K2PbBiSb (Ima2)

This crystal was derived from Cs2SnSb2 (Ibam; itself a constructed crystal) by replacing Sn by Pb, then replacing Cs by K, then replacing 50% of the Sb by Bi in an ordered pattern.

How was it computed?
Our DFT code relaxed the cell in r2SCAN, with our DFT code's soft PAW datasets, plane waves to 500 eV, Gaussian smearing of 0.1 eV. A copy was also relaxed with the hybrid HSE06 (our DFT code) and PBEsol (our DFT code).

Computing times, on virtual CPUs of a shared AMD EPYC server
Method | k-points | One run
r2SCAN (our DFT code) | 6×6×6 | 1.8 min on 2 CPUs
PBEsol (our DFT code) | 6×6×6 | 2 min on 1 CPU
r2SCAN+SOC (our DFT code) | 6×6×6 | 2.2 min on 8 CPUs
SCAN (VASP) | 6×6×6 | not given
HISS (our DFT code) | 6×6×6 | 91 s on 16 CPUs
HSE06 (our DFT code) | 6×6×6 | 87 s on 16 CPUs
One run is the wall time to compute the 10-atom cell from scratch, at fixed geometry with those k-points, plus any analysis of its bands, orbitals and charges, which differs between methods.

Spin-orbit coupling is left out of the properties listed below, though the crystal holds Bi, Pb and Sb. The density of states is a broadened average over interpolated bands, and can be 20% or more from the value at the Fermi level itself.

Where are the atoms?
The crystal is orthorhombic (Ima2). Its primitive cell in POSCAR format:
K2PbBiSb
1.0
-3.8049 7.3123 3.8618
3.8049 -7.3123 3.8618
3.8049 7.3123 -3.8618
Pb Bi Sb K
2 2 2 4
Direct
0.75 0.7508 0.0008
0.25 0.2508 0.0008
0.6219 0.6922 0.3141
0.8781 0.1922 0.0703
0.3862 0.307 0.6932
0.1138 0.807 0.9208
0.8692 0.6736 0.5428
0.1395 0.3263 0.4659
0.6308 0.1736 0.8044
0.3605 0.8263 0.1868

What does the calculation predict?
Property | Method and value
Band gap (eV) | r2SCAN gives 0.05, HSE06 gives 0.41, PBEsol gives 0.00
Formation energy (eV/atom) | r2SCAN gives −0.338, HSE06 gives −0.268, PBEsol gives −0.184
Volume per atom (Å³) | r2SCAN gives 42.98, HSE06 gives 43.40, PBEsol gives 41.56
Density of states within 0.4 eV of E_F (states/eV per atom) | PBEsol gives 0.52

VdW-DF2 in the program VASP disagrees on the density of states within 0.4 eV of E_F, giving 0.78 states/eV per atom.

What is known of its stability?
At 0 K, r2SCAN finds no imaginary vibration at the zone centre.